Relaxed structures: amorphous Al77La18Si5 oxide

A learned potential made each cell by melting and quenching, and DFT then relaxed it at 0 K.

A cell of the glass, with its volume free (Al31La7O61Si2), relaxed in r2SCAN+rVV10:
101
Lattice="10.7284 0 0 0 10.7284 0 0 0 10.7284" pbc="T T T"
Al 9.015 4.356 0.026
O 4.186 1.216 0.252
O 0.936 6.7 0.3
O 9.297 0.424 0.416
O 8.127 2.822 0.378
O 8.267 5.956 0.451
Al 4.76 10.326 0.536
Al 10.24 7.836 0.707
O 2.267 4.411 0.838
O 3.227 9.441 0.783
Al 5.164 6.017 0.947
O 3.606 6.853 0.86
Al 7.722 10.205 0.938
O 10.456 4.172 1.141
O 8.474 8.643 1.156
O 0.46 9.254 1.15
Al 2.136 6.049 1.388
O 4.891 4.449 1.644
O 6.027 9.975 1.688
O 1.457 0.745 1.753
Al 1.944 9.781 1.884
La 2.977 2.578 1.972
O 6.29 6.899 2.015
Al 8.127 7.061 1.97
Al 8.097 2.463 2.13
O 9.918 6.958 2.209
O 7.693 0.754 2.334
La 10.101 0.107 2.944
O 9.645 2.33 2.896
Al 10.564 3.817 2.919
O 7.29 3.661 3.073
O 1.98 6.159 3.1
Al 5.637 4.098 3.152
Al 6.323 0.111 3.357
O 4.406 0.343 3.442
O 2.003 9.371 3.57
O 1.271 3.161 3.763
Al 6.059 7.243 3.798
O 7.925 7.224 3.792
O 4.328 3.188 3.931
O 4.498 8.073 3.91
O 9.811 4.874 4.108
Al 3.649 9.579 4.097
O 5.752 5.499 4.233
La 0.132 6.973 4.307
O 6.284 1.444 4.615
O 7.275 9.852 4.554
Al 4.482 1.666 4.84
La 3.454 5.822 4.829
O 9.858 9.141 4.769
La 7.929 5.122 5.249
Al 8.105 8.375 5.197
Al 1.089 2.277 5.281
O 10.601 0.974 5.385
O 2.648 1.448 5.429
O 6.37 7.664 5.62
O 4.096 10.036 5.788
O 1.489 5.76 5.909
Al 10.566 10.09 6.111
O 8.875 7.145 6.342
Al 5.089 8.616 6.35
La 7.277 0.709 6.497
O 4.809 1.874 6.644
Al 2.918 0.28 6.741
O 3.426 4.21 6.74
O 3.625 7.643 6.667
O 1.533 9.789 6.688
O 0.763 3.188 6.873
O 8.616 3.452 7.035
O 6.075 4.083 7.15
Al 1.763 4.671 7.224
Al 2.107 8.202 7.345
O 9.282 9.711 7.276
Si 4.603 3.31 7.392
O 6.089 9.651 7.426
O 0.496 7.513 7.544
Al 9.391 8.007 7.902
Al 10.1 2.965 7.96
Si 7.338 3.627 8.091
O 2.845 0.576 8.446
O 9.712 1.432 8.714
O 7.147 2.15 8.677
O 7.67 7.828 8.819
O 4.297 3.126 8.937
O 1.531 5.23 8.884
Al 6.576 9.221 9.036
O 7.734 4.798 9.099
O 2.412 8.055 9.121
Al 0.935 6.938 9.264
O 10.164 3.977 9.41
Al 3.344 1.835 9.557
O 10.113 7.91 9.616
Al 7.262 6.375 9.737
Al 8.31 1.397 9.901
O 5.07 9.113 9.943
La 0.598 0.196 10.034
O 5.585 6.405 10.042
O 7.222 10.602 9.959
O 1.703 2.38 10.067
Al 3.683 8.088 10.348
Al 1.02 4.049 10.36

A cell of the glass, with its volume free (Al31La7O61Si2), relaxed in r2SCAN+rVV10:
101
Lattice="10.7816 0 0 0 10.7816 0 0 0 10.7816" pbc="T T T"
O 1.418 3.694 0.027
Al 5.977 3.797 0.09
Al 9.556 5.844 0.128
O 10.766 7.043 0.064
Al 2.091 0.298 0.235
Al 1.477 7.875 0.279
O 4.29 3.675 0.56
O 1.432 9.574 0.734
O 8.385 9.071 0.947
Al 8.274 0.042 1.019
O 9.556 4.275 0.979
O 8.174 6.368 1.077
Al 4.95 0.491 1.289
O 6.639 0.605 1.403
O 6.577 3.982 1.749
O 2.021 1.174 1.797
O 2.27 7.305 1.762
O 4.262 9.884 2.043
O 6.302 7.834 2.064
O 4.536 1.945 2.337
Al 8.234 4.848 2.251
O 4.238 5.581 2.269
Al 8.09 7.825 2.318
O 9.14 0.684 2.446
Al 4.805 3.964 2.396
La 10.578 2.64 2.716
Si 3.222 6.608 2.85
Si 3.015 1.799 2.956
Al 5.273 8.834 2.987
La 1.984 9.615 3.049
O 2.453 3.288 3.246
O 8.608 3.463 3.354
O 8.604 6.22 3.428
La 6.925 1.93 3.616
O 8.267 9.053 3.586
O 3.955 7.83 3.712
O 10.716 9.032 3.801
Al 9.528 10.368 3.803
O 3.079 0.763 4.156
O 5.137 3.718 4.153
O 2.406 6.015 4.178
O 0.142 0.778 4.307
O 5.814 9.841 4.327
Al 2.021 4.331 4.598
O 0.346 3.976 4.798
Al 7.348 9.275 5.093
O 8.42 0.025 5.244
Al 8.749 6.414 5.193
O 2.088 8.627 5.282
O 7.312 7.444 5.397
Al 0.333 8.594 5.444
Al 3.252 7.232 5.522
Al 4.791 4.398 5.723
O 6.895 2.169 5.816
O 4.802 6.151 5.786
O 10.152 7.225 5.941
La 4.188 10.527 5.951
Al 0.35 0.72 6.06
O 2.992 4.154 6.053
Al 10.271 3.852 6.32
Al 8.259 1.346 6.439
O 8.833 4.956 6.365
O 9.925 2.064 6.559
Al 5.958 7.413 6.563
O 4.273 8.31 6.623
O 10.757 9.851 6.642
O 1.918 1.112 6.712
O 6.594 9.273 6.79
O 2.36 6.699 7.076
O 5.302 4.014 7.414
Al 2.261 4.978 7.5
O 0.636 4.281 7.645
O 6.686 6.22 7.719
O 5.063 0.907 7.792
O 7.944 0.648 8.026
Al 8.013 5.025 8.026
Al 3.234 8 8.205
Al 7.387 9.782 8.25
Al 2.348 0.935 8.347
Al 4.974 2.547 8.295
La 10.445 7.726 8.387
O 3.221 10.026 8.364
O 8.291 3.33 8.551
Al 5.115 5.586 8.564
O 8.433 8.559 8.839
O 3.287 2.418 8.894
O 3.357 4.961 8.916
O 4.678 7.292 8.955
O 9.161 5.746 9.186
Al 4.689 10.617 9.17
Al 7.706 1.847 9.296
O 1.922 7.917 9.375
La 10.528 2.957 9.647
O 6.17 9.863 9.551
O 1.199 0.938 9.658
O 6.081 2.404 9.741
O 6.197 5.178 9.908
Al 3 3.727 10.165
La 6.718 7.638 10.419
O 3.887 0.442 10.638
O 8.765 1.276 10.554

A cell of the glass, with its volume free (Al31La7O61Si2), relaxed in r2SCAN+rVV10:
101
Lattice="10.8456 0 0 0 10.8456 0 0 0 10.8456" pbc="T T T"
O 1.853 0.087 0.309
Al 8.606 1.64 0.449
Si 2.301 9.339 0.495
O 5.497 6.441 0.562
O 10.222 5.614 0.76
O 0.126 2.791 0.945
O 1.014 8.519 1.019
O 9.243 8.58 1.125
O 4.638 0.778 1.231
Al 2.976 1.236 1.155
Al 4.244 5.556 1.484
La 6.834 8.029 1.583
O 3.477 9.105 1.609
O 2.678 6.383 1.659
O 4.619 3.97 2.048
O 8.958 1.513 2.192
Al 10.607 8.587 2.254
Al 9.757 5.773 2.476
Al 10.291 2.665 2.565
Al 3.248 7.713 2.677
O 2.679 0.682 2.792
O 6.928 2.861 2.939
O 8.155 6.471 2.898
O 4.757 6.794 3.049
O 6.437 10.777 2.966
Al 4.653 0.379 3.076
O 10.723 7.093 3.177
Al 7.551 1.263 3.261
Si 5.447 3.335 3.274
O 10.203 4.261 3.262
O 0.059 9.864 3.505
Al 1.271 0.341 3.777
O 0.417 1.865 3.787
O 4.67 2.018 3.896
O 2.522 8.096 4.221
O 4.471 10.035 4.415
O 5.397 4.413 4.529
Al 8.198 7.08 4.564
O 1.983 4.123 4.652
Al 5.146 6.158 4.662
O 8.564 8.812 4.755
O 7.988 0.888 4.921
Al 0.547 3.158 5.078
La 1.142 6.281 5.115
O 6.537 7.059 5.242
Al 10.157 9.454 5.166
Al 3.1 9.399 5.255
O 1.913 10.676 5.334
O 9.612 2.978 5.572
O 9.14 6.044 5.586
La 6.474 10.104 5.668
La 3.686 3.211 5.905
O 3.9 6.139 5.917
Al 9.135 1.392 6.104
O 10.359 0.104 6.173
O 0.082 8.231 6.155
O 1.311 2.238 6.403
Al 9.441 4.543 6.391
O 0.331 4.53 6.703
O 3.576 8.918 6.909
Al 1.29 0.514 6.955
O 5.569 1.588 6.956
Al 3.592 7.159 7.313
O 6.799 9.01 7.61
O 2.974 0.65 7.661
O 8.37 4.522 7.703
La 7.2 6.53 7.655
O 1.906 6.94 7.746
O 8.674 1.312 7.791
Al 0.655 8.207 7.807
Al 1.007 3.347 7.945
O 1.214 9.861 8.053
Al 4.514 1.163 8.246
O 2.768 3.606 8.162
Al 3.077 9.83 8.48
O 4.741 7.102 8.58
O 0.507 1.556 8.67
Al 9.779 0.449 8.842
La 7.086 2.907 8.771
O 6.046 4.919 8.868
O 8.991 9.739 9.188
O 10.682 7.627 9.257
Al 7.259 9.189 9.252
O 4.616 10.581 9.278
O 4.799 2.328 9.531
O 0.458 4.197 9.46
Al 3.442 3.387 9.766
Al 5.041 5.935 9.805
O 7.841 7.557 9.799
O 2.705 8.74 9.897
Al 9.411 8.3 10.225
La 1.475 6.322 10.358
Al 0.776 1.586 10.525
O 3.656 4.993 10.469
O 9.987 0.791 10.569
O 7.111 1.162 10.556
O 8.641 3.277 10.619
Al 5.622 0.255 10.715
O 2.419 2.419 10.832
Al 10.159 4.077 10.772
O 6.419 9.531 10.757

A cell of the glass, with its volume free (Al30La8O61Si2), relaxed in r2SCAN+rVV10:
101
Lattice="10.8562 0 0 0 10.8562 0 0 0 10.8562" pbc="T T T"
O 9.307 1.055 0.247
O 7.378 2.956 0.27
O 10.001 4.039 0.252
O 1.08 6.17 0.338
O 3.102 8.299 0.423
O 1.051 2.012 0.612
Al 1.422 7.834 0.699
Al 8.255 4.619 0.768
O 6.813 8.167 0.838
Al 10.203 2.373 0.939
La 4.83 3.021 0.968
O 6.315 0.534 1.283
O 9.061 6.334 1.254
O 9.295 9.338 1.369
Al 8.357 7.851 1.611
La 4.844 9.269 1.664
O 3.271 1.354 2.146
Al 1.648 2.308 2.312
O 2.256 3.944 2.291
La 0.09 5.323 2.427
O 1.159 7.781 2.444
O 8.129 4.286 2.49
O 10.658 2.674 2.626
O 4.684 4.838 2.607
Al 6.805 0.733 2.964
O 8.511 0.568 3.138
Al 9.331 9.857 3.166
O 0.251 10.152 3.209
O 5.629 7.582 3.256
O 8.311 8.34 3.337
O 2.872 9.664 3.317
Si 1.364 9.01 3.466
Al 2.999 0.547 3.64
Al 3.146 4.688 3.659
Al 5.516 5.909 3.679
O 5.95 1.976 3.772
O 6.02 10.091 3.891
O 1.639 1.58 4.11
Al 8.225 4.392 4.198
Al 6.811 8.455 4.203
O 1.643 5.507 4.286
O 9.844 4.96 4.586
O 6.931 5.518 4.724
La 10.028 1.586 4.777
O 4.234 5.846 4.91
O 3.496 3.51 4.956
O 1.211 8.527 5.03
O 9.371 10.043 5.103
O 3.734 0.766 5.221
O 8.088 2.919 5.165
Al 6.488 2.211 5.419
Al 0.487 4.872 5.424
Al 5.119 10.55 5.429
Al 2.515 2.212 5.619
O 6.993 8.036 5.876
Al 10.757 9.314 5.918
O 0.93 3.253 6.034
Al 4.487 4.479 6.147
O 6.408 0.587 6.236
Al 6.994 6.332 6.361
La 3.175 7.526 6.427
O 4.501 9.323 6.465
O 5.633 3.188 6.59
O 0.576 10.816 6.664
O 9.838 8.163 6.883
O 0.747 5.572 6.991
O 5.538 5.752 7.184
O 9.226 1.235 7.304
La 7.989 9.838 7.279
O 2.797 2.377 7.372
O 3.258 4.96 7.402
O 8.198 5.618 7.385
Al 1.793 3.944 7.561
Al 10.832 6.971 7.681
Si 10.622 0.72 7.895
O 1.31 8.046 8.01
La 4.326 0.867 8.373
Al 4.447 5.582 8.623
La 7.005 3.565 8.661
O 0.674 1.626 8.798
O 3.91 7.214 8.778
O 7.546 7.936 8.832
Al 8.353 6.396 8.948
O 10.327 10.254 8.88
O 2.724 9.989 9.046
O 10.122 6.303 9.15
Al 1.082 9.415 9.059
O 6.392 1.397 9.309
O 1.332 4.042 9.296
O 5.031 4.389 9.713
Al 3.721 8.668 9.663
Al 1.766 2.369 9.92
O 5.225 9.493 9.971
O 7.96 10.234 10.015
O 3.45 2.044 10.13
Al 0.204 5.144 10.12
O 7.682 5.315 10.096
Al 6.853 8.882 10.117
O 0.489 9.077 10.695
Al 9.695 10.162 10.705
Al 7.431 1.1 10.772

A cell of the glass, with its volume free (Al31La7O61Si2), relaxed in r2SCAN+rVV10:
101
Lattice="10.7265 0 0 0 10.7265 0 0 0 10.7265" pbc="T T T"
Al 8.52 5.129 0.187
La 9.264 10.468 0.378
O 0.52 1.125 0.591
O 5.248 2.127 0.572
Al 3.985 3.656 0.734
Al 4.149 7.532 0.695
O 2.62 5.006 0.899
O 7.414 4.021 0.971
O 4.799 9.13 1.045
Al 6.938 2.035 1.061
O 7.426 8.486 1.19
Al 4.021 1.08 1.312
O 0.09 3.884 1.255
O 9.157 5.992 1.631
Al 0.159 2.235 1.839
O 3.022 2.474 1.765
O 5.021 4.577 1.788
O 7.28 0.397 1.897
Al 8.766 7.664 2.017
O 10.083 8.914 1.963
Al 6.144 9.699 2.041
O 3.479 6.978 2.243
Si 6.476 4.223 2.353
Si 2.443 5.711 2.359
Al 10.407 5.076 2.465
O 4.745 0.242 2.675
O 9.395 1.825 2.723
O 0.955 6.251 2.724
O 6.683 2.645 2.814
O 0.973 2.266 3.436
Al 2.609 2.9 3.445
O 6.819 5.255 3.516
Al 7.846 1.17 3.587
O 2.777 4.654 3.571
O 6.246 8.958 3.647
Al 10.044 9.146 3.718
O 8.88 7.701 3.805
O 10.132 4.422 4.076
La 4.901 7.06 4.243
O 8.775 10.298 4.168
Al 4.98 0.739 4.33
Al 10.11 2.633 4.302
O 3.855 2.13 4.413
Al 7.636 8.681 4.683
O 6.606 0.806 4.914
O 8.356 2.534 4.863
O 0.298 8.718 5.085
La 10.675 6.27 5.532
O 6.836 7.103 5.484
O 4.623 5.213 5.57
La 6.691 4.346 5.72
O 1.953 3.059 5.79
O 4.22 0.151 5.851
O 10.327 1.698 6.023
Al 3.15 4.406 6.021
O 3.762 8.294 5.999
Al 3.206 1.682 6.069
O 2.099 5.839 6.216
Al 8.59 1.728 6.381
O 8.061 8.992 6.379
O 1.915 0.538 6.687
O 8.438 5.493 6.788
Al 3.007 9.79 6.805
O 4.002 3.044 6.994
Al 2.949 7.135 7.049
Al 7.837 7.248 6.968
Al 0.847 2.454 7.074
La 10.309 9.788 7.052
O 0.119 4.115 7.368
La 6.085 10.076 7.388
O 9.664 7.419 7.53
O 8.183 3.007 7.579
O 1.794 8.418 7.586
O 8.294 0.574 7.683
Al 9.212 4.386 7.918
O 6.572 7.44 8.219
O 3.71 6.3 8.329
O 3.893 9.956 8.304
O 5.855 1.719 8.412
O 5.935 4.574 8.395
Al 4.848 3.175 8.543
Al 7.534 1.823 8.769
O 1.207 2.107 8.796
Al 5.379 6.188 8.813
Al 9.567 7.397 9.293
Al 1.569 8.399 9.384
O 0.749 9.984 9.433
O 8.74 8.943 9.511
O 9.511 4.512 9.62
O 3.616 3.56 9.744
La 1.27 4.487 9.738
O 6.062 9.628 9.689
O 0.49 7.055 9.779
Al 1.562 0.769 9.938
Al 4.26 9.72 10.02
O 8.167 6.618 10.069
Al 6.985 8.086 10.075
O 3.049 8.295 10.273
O 8.019 1.716 10.409
O 5.488 6.867 10.475
O 3.188 0.361 10.647

A cell of the glass, with its volume free (Al31La7O61Si2), relaxed in r2SCAN+rVV10:
101
Lattice="10.7328 0 0 0 10.7328 0 0 0 10.7328" pbc="T T T"
O 2.664 6.095 0.085
O 0.849 8.739 0.208
Al 2.666 0.541 0.4
O 8.13 5.174 0.438
Al 5.043 9.209 0.439
O 4.542 0.128 0.492
Al 9.871 4.977 0.478
Al 1.272 6.993 0.691
O 3.44 2.157 0.845
O 9.205 8.91 0.794
Al 8.006 10.229 0.892
Al 7.303 3.447 1.112
O 9.127 3.171 1.35
O 9.622 0.603 1.368
La 7.003 6.936 1.425
Al 0.044 9.916 1.397
O 0.444 5.379 1.616
O 6.587 1.821 1.713
Al 4.799 1.461 1.845
O 1.934 10.374 1.771
O 5.136 8.329 1.901
O 6.195 4.516 1.964
Si 9.683 1.964 2.345
O 1.729 7.458 2.467
O 7.475 10 2.651
O 0.409 2.317 2.93
O 5.173 0.088 3.095
Al 1.724 9.174 3.091
O 10.701 9.402 3.099
Al 0.85 6.081 3.175
Al 6.977 0.91 3.299
O 4.483 2.596 3.28
Al 5.27 4.153 3.386
O 8.579 1.749 3.516
Al 5.753 9.037 3.49
O 6.921 7.463 3.677
O 4.252 5.533 3.917
O 1.677 4.811 4.103
O 10.313 6.632 4.206
Al 0.826 3.225 4.374
O 4.567 8.01 4.388
La 8.957 8.661 4.506
O 6.39 4.693 4.65
Al 5.726 6.466 4.61
O 2.468 9.647 4.59
La 3.909 0.928 4.89
O 6.541 1.323 4.998
O 10.07 3.943 4.954
Al 2.99 5.421 5.092
O 2.017 2.473 5.422
O 6.338 9.543 5.381
Al 3.303 8.395 5.459
Al 9.927 5.578 5.556
La 7.862 3.258 5.699
O 2.322 6.947 5.757
O 8.348 6.072 6.016
O 5.757 6.883 6.3
O 10.623 8.508 6.297
O 8.698 10.321 6.293
Al 7.055 0.262 6.384
O 3.593 4.456 6.499
Al 5.753 8.637 6.867
O 4.152 1.711 7.015
Al 2.817 2.847 6.959
Al 1.02 7.35 6.968
O 3.944 8.996 7.012
O 0.146 5.815 7.121
Al 7.203 6.365 7.31
Al 9.971 9.747 7.34
O 7.308 1.722 7.497
O 9.29 3.563 7.536
Si 4.483 4.898 7.877
O 6.136 4.859 7.858
O 6.209 10.211 7.862
O 0.054 0.38 8.016
O 6.909 7.945 8.086
O 1.726 2.625 8.274
O 3.842 6.289 8.302
O 1.585 8.199 8.344
Al 9.851 4.99 8.355
Al 3.062 9.049 8.598
O 8.293 5.779 8.684
Al 1.434 0.988 8.814
O 9.209 9.008 8.79
O 4.069 3.723 8.924
La 5.483 1.587 8.99
Al 7.39 9.396 9.041
La 9.18 1.984 9.136
O 2.831 10.709 9.213
Al 6.987 4.988 9.623
O 10.481 4.102 9.803
O 4.064 8.415 9.936
O 7.761 0.286 10.003
Al 4.103 6.64 9.986
O 6.983 3.245 10.066
Al 10.081 8.258 10.106
O 5.709 6.035 10.334
O 10.445 6.575 10.354
O 1.133 1.344 10.511
La 2.138 3.693 10.464
O 6.739 8.984 10.703
